Relaxed structures from a DFT study of an O vacancy near the interface of HfO2/SiO2 on Si0.75Ge0.25(001) strained to Si

They can include metastable forms and reference structures, such as a clean host or a free molecule. Learned potentials proposed many of the starting structures, and made any amorphous part.

A reaction's end (Ge22H7Hf33NO129Si100), relaxed in r2SCAN:
292
Lattice="10.8885 0 0 0 10.8885 0 1.0626 -0.3853 38.1647" pbc="T T T"
O 2.842 2.77 0.086
O 8.31 8.14 0.129
Si 4.05 3.865 0.22
Si 9.477 9.273 0.195
Si 1.594 1.751 0.327
Si 1.999 7.061 0.292
Si 4.068 9.395 0.276
Si 7.204 6.983 0.396
Si 7.504 1.804 0.486
Si 9.143 3.575 0.482
Ge 2.828 0.061 1.54
Si 0.244 8.142 1.497
Si 8.518 0.054 1.634
Si 5.678 2.778 1.607
Si 3.074 5.511 1.636
Ge 5.588 8.185 1.623
Ge 8.303 5.393 1.729
Ge 0.067 2.759 1.762
Si 4.294 1.38 2.935
Ge 1.557 4.217 2.992
Si 9.806 6.794 2.958
Si 1.519 9.527 2.967
Ge 7.018 9.618 2.964
Si 6.917 4.098 3.132
Si 4.337 6.814 3.107
Si 9.767 1.299 3.173
Ge 8.398 8.163 4.344
Si 5.612 0.046 4.369
Ge 2.93 2.742 4.352
Si 8.347 2.719 4.425
Si 0.201 5.513 4.43
Si 2.911 8.206 4.367
Si 0.259 -0.038 4.467
Si 5.653 5.482 4.511
Si 6.975 1.373 5.748
Si 1.588 1.375 5.803
Si 4.257 4.113 5.775
Si 9.735 4.102 5.778
Si 7.04 6.838 5.83
Si 1.564 6.86 5.75
Si 9.737 9.525 5.764
Si 4.283 9.556 5.767
Ge 8.354 0.006 7.128
Ge 5.61 2.727 7.134
Si 2.965 0.051 7.166
Si 0.209 2.74 7.161
Ge 2.905 5.487 7.153
Si 8.412 5.478 7.174
Si 5.651 8.205 7.171
Ge 11.064 8.156 7.16
Si 9.732 1.371 8.519
Si 1.548 4.115 8.548
Ge 6.995 4.122 8.537
Si 4.305 6.825 8.544
Ge 1.56 9.575 8.536
Si 4.294 1.387 8.581
Si 9.729 6.81 8.598
Si 7.007 9.55 8.564
Si 11.03 0.008 9.91
Si 5.692 0.054 9.934
Ge 8.349 2.692 9.943
Si 2.954 2.805 9.904
Si 5.625 5.473 9.937
Si 8.357 8.19 9.939
Si 11.11 5.466 9.95
Ge 2.94 8.177 9.952
Si 1.554 1.403 11.125
Si 9.706 4.114 11.248
Si 6.976 6.832 11.278
Si 4.355 9.578 11.256
Si 6.995 1.357 11.424
Si 4.314 4.126 11.369
Si 1.56 6.818 11.364
Si 9.686 9.547 11.354
Ge 2.953 0.108 12.501
Ge 11.059 2.679 12.522
Ge 8.335 5.457 12.654
Si 3.005 5.551 12.735
Ge 5.653 8.207 12.708
Si 11.058 8.181 12.711
Si 8.322 -0.039 12.815
Si 5.671 2.769 12.8
Ge 1.556 4.094 13.876
Si 1.631 9.603 13.873
Si 9.764 1.339 14.027
Si 4.284 1.336 14.066
Si 9.668 6.832 14.087
Si 7.014 4.159 14.204
Si 4.293 6.932 14.22
Ge 6.995 9.47 14.351
Si 2.638 2.516 15.206
Si 10.907 5.229 15.228
Si 0.533 0.219 15.265
Si 8.735 2.966 15.324
Si 3.225 8.774 15.367
Si 5.036 10.42 15.4
Si 6.093 5.997 15.458
Si 8.004 7.603 15.598
O 1.563 1.402 15.739
O 9.842 4.094 15.812
H 0.795 5.859 16.317
O 3.111 3.316 16.538
O 8.254 2.144 16.658
O 11.124 10.303 16.667
H 5.291 -0.038 16.809
O 2.406 8.672 16.835
O 5.426 5.722 16.954
O 8.618 7.816 17.142
Si 1.177 9.405 17.649
O 6.569 3.603 17.892
Si 7.92 2.726 18.135
Si 2.673 3.408 18.092
O 1.152 4.007 18.241
Si 5.454 4.718 18.223
O 10.082 5.886 18.173
Si 9.678 7.444 18.337
O 11.05 8.312 18.278
O 9.297 3.449 18.636
O 2.756 1.937 18.747
O 3.935 4.293 18.661
H 5.498 8.055 18.659
Si 10.567 4.475 18.823
O 1.895 10.3 18.806
H 4.199 8.92 19.149
O 7.428 1.596 19.151
N 4.855 8.193 19.433
O 6.055 5.52 19.485
H 4.326 7.33 19.53
Si 2.08 0.794 19.668
O 8.948 7.695 19.787
O 0.606 1.362 20.055
O 6.714 10.149 20.149
Si 7.562 0.612 20.423
O 10.761 4.712 20.396
O 9.166 0.334 20.548
O 2.946 0.537 21
Si 6.403 5.143 21.022
Si 10.423 1.073 21.211
O 7.845 4.493 21.294
Si 9.156 7.979 21.38
Hf 5.935 8.795 21.366
O 5.274 4.109 21.591
O 6.338 6.621 21.704
O 10.335 8.94 21.727
O 7.122 1.257 21.826
O 3.283 5.754 21.823
Hf 9.74 4.474 22.014
O 10.061 2.431 22.089
O 9.307 6.577 22.242
O 4.155 8.226 22.203
O 7.799 8.544 22.165
O 2.837 3.123 22.305
O 1.555 7.68 22.297
Si 3.883 4.336 22.355
O 11.053 0.271 22.472
Si 3.002 7.151 22.585
O 5.326 10.318 22.691
Hf 3.158 0.993 22.934
O 11.312 4.828 23.317
Hf 0.672 9.214 23.271
Hf 7.557 6.634 23.499
O 2.549 9.947 23.454
Hf 6.558 0.834 23.676
O 4.889 1.958 23.737
O 1.603 1.789 23.894
O 3.833 4.567 24.01
O 6.471 4.984 23.984
Hf 10.439 1.516 24.119
O 8.866 4.847 24.115
O 8.417 1.959 24.182
O 3.313 7.143 24.248
Hf 1.841 3.8 24.342
O 5.872 7.576 24.264
Hf 4.451 9.164 24.257
O 11.459 7.803 24.81
Hf 10.422 6.016 24.908
O 10.626 10.567 24.877
O 8.721 7.435 24.955
O 6.237 10.113 25.008
O 3.728 0.313 25.203
Hf 7.508 3.58 25.17
Hf 5.035 5.884 25.164
O 10.997 3.049 25.413
O 6.569 1.638 25.692
O 1.364 5.45 25.655
Hf 4.534 2.175 25.871
O 2.711 2.99 26.067
O 5.586 3.978 26.095
Hf 2.151 7.29 26.172
O 3.703 8.752 26.17
O 6.698 6.234 26.501
O 3.755 5.994 26.684
O 8.597 9.742 26.68
O 9.771 5.968 26.778
Hf 6.813 -0.27 26.886
Hf 8.286 7.559 26.949
Hf 10.517 10.393 26.938
O 1.448 0.749 26.992
O 1.269 9.09 27.024
Hf 3.016 10.446 27.046
O 7.99 3.723 27.067
O 9.921 1.425 27.181
Hf 0.935 2.69 27.317
O 4.683 0.862 27.505
O 6.476 8.798 27.705
Hf 6.505 4.882 28.063
O 1.945 6.883 28.241
O 9.963 7.916 28.185
O 7.258 1.097 28.335
O 10.38 3.881 28.361
Hf 8.869 2.458 28.528
O 2.231 3.768 28.484
O 4.897 3.641 28.623
Hf 3.374 5.448 28.661
O 8.015 6.139 28.725
Hf 9.946 5.823 28.914
O 5.22 6.363 29.016
O 2.766 9.697 29.012
O 10.613 10.309 29.025
Hf 0.826 8.484 29.13
Hf 5.59 1.841 29.357
O 0.92 1.837 29.502
Hf 5.756 8.309 29.54
O 7.293 3.429 29.561
O 5.399 10.463 29.823
O 3.72 1.479 30.053
O 11.061 6.91 30.275
O 9.27 1.846 30.428
Hf 2.351 2.941 30.359
O 2.896 5.084 30.547
O 7.376 8.194 30.516
Hf 10.891 0.461 30.736
Hf 3.589 10.335 30.671
O 9.531 4.634 30.895
O 4.391 8.443 31.041
O 0.918 9.335 31.039
O 5.845 2.469 31.395
Hf 7.921 3.21 31.547
O 1.94 0.83 31.758
O 1.047 3.657 31.814
Si 10.569 4.474 32.113
Si 7.703 8.38 32.087
O 3.495 3.35 32.231
O 7.064 4.897 32.223
Hf 11.156 7.84 32.29
O 9.876 0.062 32.432
O 2.383 7.183 32.417
O 9.163 7.815 32.354
O 7.454 9.924 32.474
Hf 2.505 5.154 32.617
Si 4.826 2.57 32.669
O 7.803 1.678 32.789
O 11.225 5.785 32.781
O 6.491 7.561 32.897
O 3.202 9.809 32.856
O 4.255 1.089 33.048
Si 8.404 0.217 33.078
Si 2.741 0.448 33.146
O 4.715 5.915 33.094
Hf 4.045 7.924 33.107
O 9.746 3.559 33.214
Si 6.365 5.91 33.234
O 5.436 3.294 34
O 11.191 8.697 34.083
O 1.917 0.758 34.464
O 2.429 5.164 34.582
O 7.178 5.816 34.649
O 8.26 0.038 34.705
Si 9.968 3.411 34.873
O 3.41 7.58 34.97
O 11.497 2.863 35.211
O 8.779 2.484 35.419
O 9.629 4.891 35.416
O 9.252 7.448 35.393
O 3.48 2.521 35.483
Si 5.107 2.775 35.526
Si 10.752 8.116 35.513
Si 1.947 1.942 35.581
Si 8.481 6.039 35.605
Si 2.432 6.421 35.596
Si 7.797 1.214 35.71
O 6.184 1.541 35.666
O 11.814 6.954 35.883
O 5.442 3.773 36.777
O 10.81 9.195 36.762
O 1.852 1.256 37.047
O 2.842 5.852 37.069
O 7.866 5.97 37.109
O 8.116 0.752 37.217
H 5.782 9.584 37.234
H 10.709 3.628 37.332
O 4.014 7.913 37.969

A reaction's end (Ge22H7Hf33NO129Si100), relaxed in r2SCAN:
292
Lattice="10.8885 0 0 0 10.8885 0 1.0626 -0.3853 38.1647" pbc="T T T"
O 2.823 2.805 0.073
O 8.289 8.174 0.112
Si 4.037 3.894 0.214
Si 9.463 9.301 0.188
Si 1.582 1.781 0.325
Si 1.984 7.088 0.292
Si 4.047 9.423 0.261
Si 7.191 7.012 0.388
Si 7.492 1.833 0.482
Si 9.129 3.605 0.471
Ge 2.813 0.091 1.53
Si 0.226 8.171 1.489
Si 8.506 0.086 1.627
Si 5.664 2.808 1.596
Si 3.062 5.542 1.633
Ge 5.569 8.217 1.608
Ge 8.29 5.425 1.718
Ge 0.051 2.792 1.752
Si 4.274 1.415 2.922
Si 9.786 6.829 2.948
Ge 6.996 9.654 2.948
Ge 1.537 4.253 2.983
Si 1.499 9.562 2.955
Si 6.9 4.132 3.118
Si 4.321 6.85 3.1
Si 9.749 1.335 3.165
Ge 2.911 2.777 4.339
Ge 8.374 8.201 4.327
Si 5.591 0.084 4.353
Si 8.326 2.757 4.413
Si 0.18 5.551 4.418
Si 2.89 8.245 4.353
Si 0.241 -0.002 4.456
Si 5.638 5.515 4.497
Si 6.948 1.415 5.732
Si 1.541 6.901 5.736
Si 9.713 9.562 5.747
Si 1.566 1.416 5.79
Si 9.711 4.145 5.765
Si 4.238 4.15 5.76
Si 7.019 6.878 5.811
Si 4.258 9.6 5.75
Ge 8.326 0.045 7.105
Ge 5.586 2.766 7.125
Si 11.078 2.786 7.143
Ge 2.883 5.527 7.131
Si 5.62 8.241 7.144
Ge 11.038 8.196 7.146
Si 2.943 0.095 7.154
Si 8.392 5.527 7.16
Si 9.699 1.42 8.485
Si 1.53 4.163 8.529
Ge 6.961 4.185 8.515
Si 4.267 6.875 8.525
Ge 1.529 9.622 8.517
Si 6.972 9.584 8.529
Si 4.263 1.431 8.576
Si 9.712 6.851 8.593
Si 5.663 0.076 9.907
Si 11 0.067 9.878
Ge 8.334 2.761 9.899
Si 2.928 2.866 9.898
Si 5.581 5.529 9.919
Si 11.101 5.507 9.944
Ge 2.891 8.214 9.941
Si 8.319 8.235 9.909
Si 1.511 1.464 11.101
Si 9.69 4.164 11.23
Si 4.306 9.614 11.237
Si 6.945 1.441 11.345
Si 6.968 6.858 11.252
Si 9.657 9.594 11.306
Si 4.288 4.186 11.372
Si 1.535 6.857 11.389
Ge 2.898 0.162 12.466
Ge 11.032 2.732 12.531
Ge 8.252 5.425 12.633
Si 8.359 0.124 12.707
Ge 5.595 8.191 12.676
Si 10.992 8.233 12.697
Si 5.693 2.859 12.762
Si 2.993 5.604 12.79
Si 1.522 9.699 13.835
Ge 1.499 4.162 13.913
Si 4.213 1.475 13.966
Si 9.579 6.838 14.027
Si 9.711 1.444 14.077
Ge 6.751 9.82 14.053
Si 6.854 4.309 14.223
Si 4.246 7.042 14.295
Si 2.59 2.571 15.216
Si 10.807 5.276 15.224
Si 0.466 0.274 15.288
Si 8.567 3.087 15.267
Si 3.13 8.897 15.294
H 7.643 8.954 15.26
Si 4.876 10.587 15.343
O 1.541 1.424 15.744
Si 8.033 7.422 15.742
O 9.715 4.173 15.807
Si 5.739 6.75 16.113
H 0.662 5.932 16.322
O 8.082 2.258 16.608
O 3.112 3.294 16.574
H 5.277 0.141 16.706
O 11.086 10.319 16.685
O 2.368 8.714 16.781
O 5.32 5.412 16.949
O 8.709 7.727 17.213
N 5.407 8.065 17.202
H 6.109 8.694 17.56
Si 1.156 9.403 17.641
H 4.541 8.14 17.716
Si 2.647 3.337 18.119
Si 7.879 2.647 18.16
O 6.49 3.474 18.245
O 1.114 3.903 18.236
Si 5.375 4.63 18.346
O 10.112 5.813 18.27
O 11.089 8.268 18.296
Si 9.751 7.373 18.417
O 2.733 1.853 18.739
O 9.273 3.357 18.653
O 3.862 4.201 18.79
O 1.857 10.253 18.831
Si 10.553 4.363 18.852
O 7.543 1.346 19.046
O 5.968 5.568 19.528
Si 2.06 0.736 19.679
O 9.007 7.648 19.854
O 0.583 1.308 20.074
O 6.725 9.974 20.135
Si 7.578 0.466 20.39
O 10.779 4.571 20.429
O 9.172 0.195 20.634
O 2.929 0.509 21.02
Si 6.421 5.129 21.02
Si 10.424 0.993 21.24
O 7.866 4.466 21.268
Si 9.221 7.927 21.44
Hf 6.039 8.724 21.486
O 5.314 4.09 21.63
O 6.427 6.596 21.736
O 7.084 1.154 21.762
O 3.278 5.692 21.838
O 10.392 8.898 21.768
Hf 9.742 4.399 22.029
O 4.183 8.159 22.033
O 10.043 2.352 22.114
O 2.865 3.082 22.325
O 9.358 6.519 22.291
O 1.582 7.641 22.312
O 7.887 8.516 22.264
Si 3.909 4.298 22.367
O 11.107 0.231 22.5
Si 3.044 7.125 22.537
O 5.434 10.205 22.728
Hf 3.149 0.979 22.933
O 11.317 4.768 23.331
Hf 0.729 9.178 23.294
O 2.623 9.895 23.445
Hf 7.607 6.582 23.544
Hf 6.601 0.801 23.666
O 4.912 1.886 23.721
O 1.615 1.762 23.916
O 3.86 4.528 24.026
O 6.49 4.946 24
Hf 10.458 1.48 24.139
O 8.425 1.917 24.171
O 8.882 4.809 24.151
O 3.375 7.149 24.211
O 5.902 7.563 24.233
Hf 4.468 9.144 24.296
Hf 1.862 3.775 24.355
O 11.496 7.774 24.827
Hf 10.454 5.985 24.916
O 10.658 10.536 24.898
O 8.766 7.415 24.976
O 6.24 10.109 25.043
O 3.729 0.283 25.221
Hf 7.518 3.545 25.189
Hf 5.055 5.864 25.158
O 11.015 3.019 25.43
O 1.401 5.427 25.65
O 6.588 1.624 25.692
Hf 4.552 2.145 25.863
O 2.732 2.959 26.079
O 5.601 3.956 26.11
Hf 2.18 7.269 26.184
O 3.733 8.727 26.194
O 6.721 6.223 26.489
O 3.781 5.976 26.681
O 8.614 9.727 26.688
O 9.813 5.95 26.789
Hf 6.834 10.606 26.91
O 1.464 0.726 27.013
Hf 8.314 7.545 26.963
O 1.298 9.073 27.034
Hf 10.535 10.368 26.958
O 8.011 3.711 27.077
Hf 3.033 10.431 27.066
O 9.931 1.401 27.191
Hf 0.954 2.667 27.333
O 4.699 0.859 27.51
O 6.498 8.782 27.715
Hf 6.525 4.875 28.065
O 1.966 6.864 28.241
O 9.989 7.911 28.186
O 7.271 1.093 28.347
O 10.401 3.865 28.369
Hf 8.889 2.446 28.541
O 2.249 3.753 28.49
O 4.912 3.648 28.64
Hf 3.401 5.427 28.668
O 8.039 6.133 28.718
Hf 9.971 5.808 28.92
O 5.242 6.357 29.016
O 2.784 9.682 29.029
O 10.633 10.294 29.039
Hf 0.852 8.47 29.143
Hf 5.603 1.843 29.364
O 0.932 1.825 29.507
Hf 5.769 8.3 29.548
O 7.311 3.425 29.564
O 5.415 10.458 29.824
O 3.733 1.474 30.055
O 11.083 6.898 30.277
O 9.286 1.84 30.438
Hf 2.359 2.933 30.368
O 2.906 5.079 30.549
O 7.391 8.185 30.518
Hf 10.906 0.451 30.75
Hf 3.611 10.332 30.683
O 9.544 4.634 30.889
O 4.406 8.44 31.048
O 0.931 9.326 31.049
O 5.854 2.471 31.396
Hf 7.933 3.209 31.555
O 1.952 0.826 31.761
O 1.053 3.652 31.817
Si 10.577 4.473 32.112
Si 7.714 8.372 32.09
O 3.501 3.345 32.233
O 7.07 4.897 32.217
Hf 11.167 7.835 32.301
O 9.883 0.058 32.441
O 2.393 7.18 32.419
O 9.173 7.805 32.354
O 7.466 9.916 32.475
Hf 2.514 5.151 32.624
Si 4.835 2.569 32.67
O 7.806 1.671 32.785
O 11.234 5.78 32.783
O 6.497 7.557 32.896
O 3.213 9.808 32.861
O 4.266 1.085 33.045
Si 8.409 0.213 33.084
O 4.72 5.911 33.094
Hf 4.055 7.921 33.116
Si 2.752 0.446 33.151
O 9.741 3.562 33.205
Si 6.37 5.905 33.233
O 5.442 3.299 33.997
O 11.195 8.707 34.08
O 1.921 0.76 34.464
O 2.432 5.17 34.586
O 7.182 5.812 34.645
O 8.254 0.041 34.708
Si 9.965 3.417 34.869
O 3.413 7.582 34.972
O 11.495 2.868 35.194
O 8.772 2.49 35.406
O 9.63 4.899 35.407
O 9.253 7.456 35.381
O 3.478 2.53 35.469
Si 5.104 2.786 35.526
Si 10.75 8.128 35.512
Si 1.945 1.951 35.575
Si 8.482 6.047 35.602
Si 2.429 6.428 35.6
Si 7.791 1.222 35.709
O 6.179 1.55 35.664
O 11.811 6.964 35.876
O 5.435 3.793 36.768
O 10.805 9.212 36.752
O 1.843 1.274 37.042
O 2.833 5.864 37.074
O 7.863 5.986 37.102
O 8.112 0.768 37.215
H 5.756 9.61 37.215
H 10.694 3.651 37.318
O 3.99 7.942 37.955

A reaction's end (Ge22H7Hf33NO129Si100), relaxed in HSE06:
292
Lattice="10.8885 0 0 0 10.8885 0 1.0626 -0.3853 38.1647" pbc="T T T"
O 2.844 2.758 0.111
Si 4.05 3.851 0.234
O 8.313 8.134 0.156
Si 9.48 9.263 0.208
Si 1.599 1.739 0.34
Si 2.001 7.061 0.297
Si 4.068 9.391 0.287
Si 7.206 6.98 0.408
Si 7.499 1.795 0.504
Si 9.133 3.56 0.503
Si 0.246 8.134 1.508
Si 8.518 0.045 1.641
Ge 2.829 0.053 1.557
Si 5.676 2.771 1.624
Si 3.073 5.505 1.639
Ge 5.585 8.178 1.634
Ge 8.301 5.385 1.742
Ge 0.064 2.748 1.77
Si 4.295 1.372 2.948
Ge 1.555 4.213 2.993
Si 9.809 6.786 2.964
Si 1.517 9.519 2.978
Ge 7.017 9.612 2.971
Si 6.914 4.09 3.144
Si 4.335 6.803 3.114
Si 9.765 1.288 3.18
Ge 8.398 8.154 4.345
Si 5.612 0.039 4.376
Ge 2.927 2.736 4.354
Si 8.347 2.712 4.427
Si 0.199 5.505 4.434
Si 2.911 8.198 4.37
Si 5.651 5.475 4.519
Si 0.258 10.842 4.473
Si 6.974 1.367 5.747
Si 1.563 6.853 5.748
Si 1.586 1.369 5.805
Si 4.254 4.107 5.777
Si 9.734 4.095 5.779
Si 7.04 6.832 5.832
Si 4.282 9.549 5.769
Si 9.736 9.517 5.765
Ge 8.353 0 7.125
Ge 5.608 2.72 7.131
Si 2.965 0.046 7.164
Si 0.208 2.734 7.16
Ge 2.902 5.481 7.151
Si 8.413 5.471 7.172
Ge 11.063 8.149 7.159
Si 5.651 8.199 7.169
Si 9.732 1.365 8.514
Si 1.546 4.109 8.544
Ge 6.994 4.116 8.532
Si 4.305 6.819 8.539
Ge 1.559 9.569 8.531
Si 4.292 1.38 8.579
Si 9.728 6.802 8.595
Si 7.005 9.544 8.559
Si 5.692 0.048 9.927
Si 11.028 0.002 9.902
Ge 8.348 2.684 9.936
Si 2.953 2.801 9.896
Si 5.622 5.467 9.927
Si 11.111 5.459 9.944
Ge 2.94 8.172 9.946
Si 8.356 8.185 9.929
Si 1.551 1.398 11.111
Si 9.706 4.109 11.237
Si 4.357 9.573 11.247
Si 6.973 6.827 11.261
Si 9.684 9.542 11.342
Si 6.993 1.35 11.417
Si 4.313 4.122 11.358
Si 1.56 6.813 11.355
Ge 2.953 0.105 12.486
Ge 11.057 2.672 12.509
Ge 8.332 5.454 12.635
Si 3.01 5.552 12.723
Ge 5.656 8.201 12.695
Si 11.055 8.176 12.695
Si 8.321 -0.047 12.801
Si 5.668 2.766 12.785
Ge 1.557 4.093 13.855
Si 1.628 9.598 13.853
Si 4.283 1.333 14.049
Si 9.758 1.332 14.013
Si 9.663 6.829 14.066
Si 7.011 4.159 14.181
Si 4.297 6.931 14.209
Ge 6.997 9.461 14.336
Si 0.532 0.214 15.242
Si 2.636 2.511 15.187
Si 10.898 5.223 15.2
Si 8.726 2.964 15.302
Si 3.226 8.775 15.342
Si 6.101 5.995 15.442
Si 5.036 10.414 15.373
Si 8.008 7.598 15.585
O 1.559 1.398 15.701
O 9.832 4.092 15.774
H 0.774 5.851 16.298
O 3.096 3.303 16.524
O 8.243 2.153 16.639
O 11.134 10.308 16.649
H 5.291 -0.048 16.781
O 2.414 8.683 16.811
O 5.443 5.708 16.936
O 8.63 7.81 17.124
Si 1.187 9.412 17.627
O 6.573 3.599 17.902
Si 7.927 2.728 18.12
Si 2.668 3.409 18.076
O 1.155 4.019 18.235
Si 5.457 4.715 18.211
O 10.098 5.897 18.17
Si 9.69 7.452 18.322
O 11.059 8.32 18.252
O 9.302 3.46 18.604
O 3.936 4.289 18.632
H 5.455 8.209 18.627
O 2.742 1.944 18.741
Si 10.57 4.481 18.812
O 1.904 10.303 18.788
O 7.455 1.593 19.138
H 4.101 8.917 19.205
N 4.825 8.235 19.422
O 6.036 5.52 19.479
H 4.379 7.326 19.478
Si 2.076 0.795 19.656
O 8.972 7.712 19.773
O 0.598 1.342 20.047
O 6.712 10.156 20.139
Si 7.564 0.612 20.414
O 10.747 4.699 20.386
O 9.163 0.327 20.554
O 2.94 0.548 20.988
Si 6.392 5.149 21.015
Si 10.42 1.067 21.208
O 7.83 4.502 21.293
Si 9.158 7.978 21.37
Hf 5.93 8.801 21.353
O 5.264 4.122 21.593
O 6.329 6.625 21.696
O 7.118 1.256 21.814
O 3.275 5.764 21.834
O 10.328 8.931 21.753
Hf 9.729 4.474 22.006
O 10.061 2.426 22.081
O 7.795 8.535 22.142
O 9.298 6.572 22.224
O 4.163 8.229 22.209
O 2.837 3.138 22.313
O 1.564 7.697 22.301
Si 3.88 4.35 22.361
O 11.049 0.271 22.47
Si 3.007 7.163 22.591
O 5.34 10.31 22.691
Hf 3.147 1.002 22.922
O 11.292 4.821 23.319
Hf 0.678 9.222 23.276
O 2.558 9.959 23.448
Hf 7.551 6.638 23.488
Hf 6.557 0.839 23.665
O 4.877 1.946 23.729
O 1.596 1.801 23.879
O 3.832 4.576 24.012
O 6.47 4.993 23.993
Hf 10.439 1.526 24.108
O 8.858 4.854 24.107
O 8.414 1.97 24.178
Hf 1.837 3.809 24.343
O 3.316 7.155 24.251
O 5.872 7.576 24.268
Hf 4.455 9.172 24.259
O 11.457 7.81 24.811
Hf 10.416 6.023 24.901
O 8.717 7.428 24.948
O 10.631 10.586 24.879
O 6.239 10.127 25.009
O 3.725 0.315 25.214
Hf 7.503 3.589 25.174
Hf 5.037 5.888 25.172
O 11.003 3.045 25.414
O 1.359 5.461 25.64
O 6.563 1.651 25.674
Hf 4.529 2.173 25.858
O 2.707 2.992 26.06
O 5.583 3.982 26.098
Hf 2.151 7.296 26.173
O 3.697 8.761 26.169
O 6.696 6.238 26.509
O 3.749 6.003 26.686
O 8.605 9.746 26.678
O 9.769 5.976 26.774
Hf 6.823 -0.263 26.884
Hf 8.291 7.559 26.947
Hf 10.525 10.406 26.94
O 1.453 0.752 27.003
O 1.272 9.097 27.03
O 7.98 3.726 27.074
Hf 3.018 10.449 27.056
O 9.929 1.434 27.196
Hf 0.935 2.691 27.322
O 4.685 0.877 27.501
O 6.491 8.812 27.712
Hf 6.508 4.891 28.071
O 1.942 6.885 28.238
O 9.967 7.909 28.185
O 7.254 1.11 28.327
O 10.379 3.887 28.361
Hf 8.867 2.467 28.533
O 2.234 3.767 28.486
O 4.903 3.659 28.641
Hf 3.376 5.45 28.662
O 8.02 6.146 28.723
Hf 9.95 5.833 28.91
O 5.215 6.378 29.016
O 2.77 9.698 29.022
O 10.618 10.307 29.022
Hf 0.827 8.488 29.131
Hf 5.59 1.848 29.357
O 0.92 1.843 29.517
Hf 5.764 8.321 29.545
O 7.295 3.43 29.57
O 5.397 10.469 29.814
O 3.725 1.486 30.058
O 11.059 6.914 30.274
O 9.263 1.84 30.425
Hf 2.354 2.947 30.364
O 2.888 5.081 30.545
O 7.377 8.211 30.528
Hf 10.888 0.46 30.736
Hf 3.596 10.344 30.677
O 9.541 4.617 30.919
O 0.905 9.335 31.038
O 4.407 8.462 31.052
O 5.854 2.463 31.405
Hf 7.926 3.21 31.556
O 1.944 0.822 31.762
O 1.063 3.658 31.829
Si 10.583 4.467 32.132
Si 7.714 8.388 32.094
O 3.511 3.362 32.224
O 7.073 4.893 32.244
Hf 11.161 7.838 32.294
O 9.882 0.069 32.435
O 2.397 7.187 32.42
O 9.172 7.823 32.352
O 7.467 9.928 32.492
Hf 2.516 5.161 32.62
Si 4.83 2.571 32.672
O 7.82 1.682 32.799
O 11.241 5.785 32.775
O 6.509 7.564 32.904
O 3.211 9.816 32.86
O 4.249 1.095 33.046
Si 8.417 0.222 33.089
Si 2.742 0.449 33.15
O 4.734 5.929 33.104
Hf 4.057 7.93 33.114
O 9.777 3.559 33.243
Si 6.382 5.916 33.246
O 5.429 3.284 34.011
O 11.189 8.688 34.092
O 1.921 0.761 34.467
O 2.443 5.179 34.583
O 8.273 0.042 34.714
O 7.192 5.824 34.66
Si 9.987 3.407 34.898
O 3.425 7.589 34.976
O 11.512 2.859 35.244
O 8.801 2.474 35.435
O 9.63 4.881 35.441
O 9.269 7.437 35.41
O 3.489 2.504 35.5
Si 5.113 2.762 35.536
Si 10.763 8.112 35.525
Si 1.958 1.929 35.597
Si 8.489 6.036 35.622
Si 2.449 6.43 35.598
Si 7.81 1.214 35.72
O 6.2 1.54 35.667
O 11.834 6.962 35.889
O 5.444 3.75 36.794
O 10.814 9.182 36.779
O 1.869 1.234 37.057
O 2.853 5.861 37.071
O 7.869 5.974 37.121
O 8.114 0.757 37.231
H 5.782 9.58 37.247
H 10.689 3.609 37.349
O 4.009 7.918 37.985
